Relaxed structures from a DFT study of CH3CN adsorbed on Si-terminated CoSi2(111)

They can include metastable forms and reference structures, such as a clean host or a free molecule. Learned potentials proposed many of the starting structures, and made any amorphous part.

A slab (C2Co36H3NSi72), relaxed in rev-vdW-DF2 with the first 54 atoms held:
114
Lattice="11.3475 0 0 -5.6737 9.8272 0 0 0 27.5" pbc="T T F"
Si 0 2.184 6
Si 3.783 2.184 6
Si 7.565 2.184 6
Si -1.891 5.46 6
Si 1.891 5.46 6
Si 5.674 5.46 6
Si -3.782 8.735 6
Si 0 8.735 6
Si 3.783 8.735 6
Co 1.891 1.092 6.772
Co 5.674 1.092 6.772
Co 9.456 1.092 6.772
Co 0 4.368 6.772
Co 3.783 4.368 6.772
Co 7.565 4.368 6.772
Co -1.891 7.643 6.772
Co 1.891 7.643 6.772
Co 5.674 7.643 6.772
Si 0 0 7.544
Si 3.783 0 7.544
Si 7.565 0 7.544
Si -1.891 3.276 7.544
Si 1.891 3.276 7.544
Si 5.674 3.276 7.544
Si -3.783 6.552 7.544
Si 0 6.552 7.544
Si 3.783 6.552 7.544
Si 1.891 1.092 9.088
Si 5.674 1.092 9.088
Si 9.456 1.092 9.088
Si 0 4.368 9.088
Si 3.783 4.368 9.088
Si 7.565 4.368 9.088
Si -1.891 7.643 9.088
Si 1.891 7.643 9.088
Si 5.674 7.643 9.088
Co 0 0 9.861
Co 3.783 0 9.861
Co 7.565 0 9.861
Co -1.891 3.276 9.861
Co 1.891 3.276 9.861
Co 5.674 3.276 9.861
Co -3.783 6.552 9.861
Co 0 6.552 9.861
Co 3.783 6.552 9.861
Si 0 2.184 10.633
Si 3.783 2.184 10.633
Si 7.565 2.184 10.633
Si -1.891 5.46 10.633
Si 1.891 5.46 10.633
Si 5.674 5.46 10.633
Si -3.782 8.735 10.633
Si 0 8.735 10.633
Si 3.783 8.735 10.633
Si -1.868 3.263 12.186
Si 1.922 3.259 12.186
Si 5.699 3.278 12.194
Si -3.757 6.543 12.188
Si 0.032 6.538 12.191
Si 3.809 6.545 12.184
Si -5.65 9.807 12.195
Si -1.869 9.806 12.195
Si 1.917 9.809 12.196
Co 0.023 2.174 12.926
Co 3.811 2.169 12.935
Co 7.585 2.174 12.936
Co 1.923 5.445 12.938
Co -1.868 5.452 12.931
Co -3.764 8.717 12.948
Co 0.02 8.717 12.941
Co 5.696 5.47 12.954
Co 3.806 8.721 12.952
Si 1.91 1.08 13.704
Si 5.695 1.076 13.713
Si 9.474 1.082 13.708
Si 0.022 4.361 13.693
Si 3.81 4.358 13.706
Si 7.583 4.364 13.695
Si -1.879 7.629 13.729
Si 1.911 7.627 13.721
Si 5.69 7.651 13.765
Si 0.022 2.189 15.227
Si 3.813 2.175 15.249
Si 7.575 2.177 15.249
Si -1.837 5.428 15.227
Si 1.899 5.435 15.243
Si 5.686 5.481 15.251
Si -3.755 8.711 15.262
Si 0.011 8.693 15.26
Si 3.799 8.719 15.263
Co 1.931 1.082 16.006
Co 5.691 1.057 16.018
Co 9.452 1.087 16.013
Co 0.028 4.348 16.003
Co 3.821 4.361 16.005
Co 7.577 4.379 15.988
Co -1.9 7.604 16.047
Co 1.924 7.611 16.029
Co 5.691 7.732 16.125
Si 0.014 0.142 16.646
Si 5.7 3.243 16.656
Si -1.883 3.27 16.675
Si 1.918 3.262 16.684
Si 0.014 6.539 16.702
Si -1.87 9.809 16.692
Si 1.894 9.808 16.684
Si -3.708 6.47 16.819
Si 3.764 6.492 16.768
N 6.379 7.011 17.894
C 5.091 7.163 18.073
H 3.576 8.333 19.071
C 4.555 7.88 19.285
H 5.26 8.65 19.63
H 4.412 7.145 20.095

A slab (C2Co36H3NSi72), relaxed in rev-vdW-DF2 with the first 54 atoms held:
114
Lattice="11.3475 0 0 -5.6737 9.8272 0 0 0 27.5" pbc="T T F"
Si 0 2.184 6
Si 3.783 2.184 6
Si 7.565 2.184 6
Si -1.891 5.46 6
Si 1.891 5.46 6
Si 5.674 5.46 6
Si -3.782 8.735 6
Si 0 8.735 6
Si 3.783 8.735 6
Co 1.891 1.092 6.772
Co 5.674 1.092 6.772
Co 9.456 1.092 6.772
Co 0 4.368 6.772
Co 3.783 4.368 6.772
Co 7.565 4.368 6.772
Co -1.891 7.643 6.772
Co 1.891 7.643 6.772
Co 5.674 7.643 6.772
Si 0 0 7.544
Si 3.783 0 7.544
Si 7.565 0 7.544
Si -1.891 3.276 7.544
Si 1.891 3.276 7.544
Si 5.674 3.276 7.544
Si -3.783 6.552 7.544
Si 0 6.552 7.544
Si 3.783 6.552 7.544
Si 1.891 1.092 9.088
Si 5.674 1.092 9.088
Si 9.456 1.092 9.088
Si 0 4.368 9.088
Si 3.783 4.368 9.088
Si 7.565 4.368 9.088
Si -1.891 7.643 9.088
Si 1.891 7.643 9.088
Si 5.674 7.643 9.088
Co 0 0 9.861
Co 3.783 0 9.861
Co 7.565 0 9.861
Co -1.891 3.276 9.861
Co 1.891 3.276 9.861
Co 5.674 3.276 9.861
Co -3.783 6.552 9.861
Co 0 6.552 9.861
Co 3.783 6.552 9.861
Si 0 2.184 10.633
Si 3.783 2.184 10.633
Si 7.565 2.184 10.633
Si -1.891 5.46 10.633
Si 1.891 5.46 10.633
Si 5.674 5.46 10.633
Si -3.782 8.735 10.633
Si 0 8.735 10.633
Si 3.783 8.735 10.633
Si -1.869 3.257 12.186
Si 1.919 3.26 12.187
Si 5.695 3.278 12.197
Si -3.76 6.538 12.187
Si 0.028 6.542 12.186
Si 3.812 6.542 12.191
Si -5.651 9.807 12.191
Si -1.882 9.808 12.197
Si 1.931 9.804 12.197
Co 0.024 2.167 12.925
Co 3.805 2.171 12.939
Co 7.584 2.168 12.928
Co -1.868 5.446 12.92
Co 1.918 5.447 12.925
Co 0.024 8.727 12.928
Co 5.697 5.47 12.96
Co -3.78 8.71 12.961
Co 3.824 8.711 12.969
Si 1.907 1.076 13.715
Si 5.692 1.081 13.715
Si 9.475 1.085 13.712
Si 0.023 4.354 13.686
Si 3.804 4.363 13.715
Si 7.585 4.361 13.703
Si -1.875 7.63 13.702
Si 1.907 7.631 13.712
Si 5.691 7.633 13.8
Si 0.015 2.189 15.224
Si 7.578 2.191 15.242
Si -1.828 5.423 15.208
Si 1.895 5.444 15.225
Si 0 8.721 15.242
Si 3.794 2.177 15.255
Si 5.702 5.477 15.271
Si -3.783 8.703 15.271
Si 3.806 8.722 15.283
Co 1.909 1.067 16.022
Co 5.688 1.084 16.023
Co 9.456 1.092 16.016
Co 0.034 4.348 15.996
Co 3.813 4.365 16.022
Co 7.581 4.382 16.004
Co -1.896 7.623 16.003
Co 1.891 7.645 16.016
Co 5.645 7.659 16.254
Si 7.56 0.004 16.685
Si -0.009 0.124 16.688
Si -1.879 3.283 16.684
Si 1.911 3.265 16.7
Si 5.697 3.26 16.681
Si 0 6.537 16.684
Si 3.67 6.497 16.689
Si -1.865 9.816 16.68
Si -3.605 6.449 16.81
N 6.648 7.084 18.045
C 5.569 7.714 18.189
H 3.901 8.67 19.128
C 4.826 8.147 19.4
H 4.582 7.264 20.011
H 5.465 8.815 19.999

A slab (C2Co36H3NSi72), relaxed in rev-vdW-DF2 with the first 54 atoms held:
114
Lattice="11.3475 0 0 -5.6737 9.8272 0 0 0 27.5" pbc="T T F"
Si 0 2.184 6
Si 3.783 2.184 6
Si 7.565 2.184 6
Si -1.891 5.46 6
Si 1.891 5.46 6
Si 5.674 5.46 6
Si -3.782 8.735 6
Si 0 8.735 6
Si 3.783 8.735 6
Co 1.891 1.092 6.772
Co 5.674 1.092 6.772
Co 9.456 1.092 6.772
Co 0 4.368 6.772
Co 3.783 4.368 6.772
Co 7.565 4.368 6.772
Co -1.891 7.643 6.772
Co 1.891 7.643 6.772
Co 5.674 7.643 6.772
Si 0 0 7.544
Si 3.783 0 7.544
Si 7.565 0 7.544
Si -1.891 3.276 7.544
Si 1.891 3.276 7.544
Si 5.674 3.276 7.544
Si -3.783 6.552 7.544
Si 0 6.552 7.544
Si 3.783 6.552 7.544
Si 1.891 1.092 9.088
Si 5.674 1.092 9.088
Si 9.456 1.092 9.088
Si 0 4.368 9.088
Si 3.783 4.368 9.088
Si 7.565 4.368 9.088
Si -1.891 7.643 9.088
Si 1.891 7.643 9.088
Si 5.674 7.643 9.088
Co 0 0 9.861
Co 3.783 0 9.861
Co 7.565 0 9.861
Co -1.891 3.276 9.861
Co 1.891 3.276 9.861
Co 5.674 3.276 9.861
Co -3.783 6.552 9.861
Co 0 6.552 9.861
Co 3.783 6.552 9.861
Si 0 2.184 10.633
Si 3.783 2.184 10.633
Si 7.565 2.184 10.633
Si -1.891 5.46 10.633
Si 1.891 5.46 10.633
Si 5.674 5.46 10.633
Si -3.782 8.735 10.633
Si 0 8.735 10.633
Si 3.783 8.735 10.633
Si 1.905 3.249 12.196
Si -1.867 3.257 12.185
Si 5.707 3.251 12.196
Si -3.761 6.535 12.186
Si 0.03 6.537 12.186
Si 3.808 6.556 12.196
Si -5.652 9.812 12.189
Si -1.866 9.815 12.186
Si 1.921 9.817 12.19
Co 3.805 2.167 12.941
Co -1.866 5.445 12.924
Co 1.919 5.443 12.928
Co 5.692 5.444 12.929
Co -3.762 8.723 12.926
Co 0.027 8.725 12.926
Co 0.004 2.158 12.96
Co 7.604 2.162 12.96
Co 3.805 8.749 12.969
Si 1.904 1.079 13.718
Si 5.699 1.081 13.72
Si 0.016 4.354 13.703
Si 3.801 4.356 13.717
Si 7.587 4.357 13.705
Si -1.872 7.638 13.688
Si 1.908 7.63 13.711
Si 5.695 7.631 13.713
Si 9.473 1.084 13.797
Si 1.897 5.437 15.241
Si 5.704 5.439 15.243
Si -1.875 5.507 15.21
Si -3.753 8.718 15.225
Si 0.007 8.718 15.226
Si -0.012 2.173 15.272
Si 3.801 2.169 15.256
Si 7.61 2.177 15.269
Si 3.799 8.736 15.284
Co 1.895 1.094 16.023
Co 5.705 1.096 16.027
Co -0.004 4.35 16.004
Co 3.8 4.359 16.024
Co 7.603 4.351 16.007
Co 1.909 7.615 16.014
Co 5.689 7.618 16.014
Co -1.875 7.66 15.998
Co 9.467 1.035 16.255
Si 3.797 0.007 16.704
Si 1.907 3.286 16.681
Si 5.684 3.286 16.689
Si -3.757 6.543 16.688
Si 0.002 6.543 16.685
Si 3.795 6.529 16.683
Si -5.562 9.739 16.686
Si 1.803 9.734 16.688
Si -1.875 3.462 16.815
N 9.472 2.201 18.053
C 9.489 0.95 18.186
H 3.81 8.849 19.113
C 9.492 0.083 19.392
H 8.606 0.309 20.005
H 10.39 0.296 19.994

A slab (C2Co36H3NSi72), relaxed in rev-vdW-DF2 with the first 54 atoms held:
114
Lattice="11.3475 0 0 -5.6737 9.8272 0 0 0 27.5" pbc="T T F"
Si 0 2.184 6
Si 3.783 2.184 6
Si 7.565 2.184 6
Si -1.891 5.46 6
Si 1.891 5.46 6
Si 5.674 5.46 6
Si -3.782 8.735 6
Si 0 8.735 6
Si 3.783 8.735 6
Co 1.891 1.092 6.772
Co 5.674 1.092 6.772
Co 9.456 1.092 6.772
Co 0 4.368 6.772
Co 3.783 4.368 6.772
Co 7.565 4.368 6.772
Co -1.891 7.643 6.772
Co 1.891 7.643 6.772
Co 5.674 7.643 6.772
Si 0 0 7.544
Si 3.783 0 7.544
Si 7.565 0 7.544
Si -1.891 3.276 7.544
Si 1.891 3.276 7.544
Si 5.674 3.276 7.544
Si -3.783 6.552 7.544
Si 0 6.552 7.544
Si 3.783 6.552 7.544
Si 1.891 1.092 9.088
Si 5.674 1.092 9.088
Si 9.456 1.092 9.088
Si 0 4.368 9.088
Si 3.783 4.368 9.088
Si 7.565 4.368 9.088
Si -1.891 7.643 9.088
Si 1.891 7.643 9.088
Si 5.674 7.643 9.088
Co 0 0 9.861
Co 3.783 0 9.861
Co 7.565 0 9.861
Co -1.891 3.276 9.861
Co 1.891 3.276 9.861
Co 5.674 3.276 9.861
Co -3.783 6.552 9.861
Co 0 6.552 9.861
Co 3.783 6.552 9.861
Si 0 2.184 10.633
Si 3.783 2.184 10.633
Si 7.565 2.184 10.633
Si -1.891 5.46 10.633
Si 1.891 5.46 10.633
Si 5.674 5.46 10.633
Si -3.782 8.735 10.633
Si 0 8.735 10.633
Si 3.783 8.735 10.633
Si -1.864 3.254 12.191
Si 1.921 3.257 12.186
Si 5.703 3.267 12.195
Si -3.762 6.533 12.188
Si 0.023 6.537 12.186
Si 3.812 6.54 12.195
Si -5.655 9.807 12.184
Si -1.881 9.804 12.194
Si 1.92 9.813 12.196
Co 0.028 2.163 12.938
Co 3.81 2.166 12.935
Co 7.59 2.175 12.941
Co -1.873 5.443 12.931
Co 1.912 5.444 12.926
Co 5.699 5.452 12.948
Co 0.019 8.723 12.936
Co -3.78 8.71 12.954
Co 3.807 8.722 12.952
Si 1.913 1.073 13.705
Si 5.698 1.081 13.714
Si 9.48 1.083 13.721
Si 0.017 4.352 13.693
Si 3.802 4.357 13.703
Si 7.584 4.364 13.729
Si -1.879 7.629 13.694
Si 1.909 7.632 13.708
Si 5.676 7.625 13.766
Si 0.025 2.189 15.243
Si 3.805 2.16 15.249
Si -1.837 5.428 15.227
Si 1.897 5.438 15.227
Si 0.011 8.729 15.249
Si 7.607 2.195 15.26
Si 5.709 5.446 15.262
Si -3.795 8.714 15.251
Si 3.806 8.728 15.264
Co 1.916 1.061 16.005
Co 5.713 1.093 16.018
Co 9.501 1.079 16.03
Co 3.81 4.338 16.005
Co 0.031 4.352 16.003
Co 7.594 4.394 16.046
Co -1.895 7.627 15.988
Co 1.893 7.649 16.014
Co 5.607 7.582 16.125
Si 3.667 6.467 16.646
Si 7.583 0.006 16.684
Si -1.873 3.27 16.702
Si 1.916 3.259 16.684
Si 5.699 3.266 16.692
Si 0.009 6.546 16.675
Si -1.849 9.82 16.656
Si 0.041 0.044 16.768
Si -3.675 6.527 16.817
N 6.574 7.348 17.893
C 5.798 8.387 18.072
H 4.013 9.09 19.056
C 4.909 8.494 19.283
H 4.62 7.496 19.646
H 5.46 9.013 20.084
